Relaxed structures from a DFT study of the gas-phase ligand exchange ScBr3 + BH3 → ScHBr2 + BH2Br

They can include metastable forms and fragments. Learned potentials proposed many of the starting structures.

An intermediate (1 B, 3 Br, 3 H and 1 Sc atoms, singlet), relaxed in ωB97X-D3(BJ):
8
pbc="F F F"
Sc -0.687 0.322 -0.794
Br -3.07 0.302 -0.402
Br 0.552 -1.894 -0.518
Br 0.1 1.817 -2.519
B 0.785 -0.338 0.929
H 1.179 0.595 0.225
H 1.524 -0.66 1.8
H -0.383 -0.143 1.277
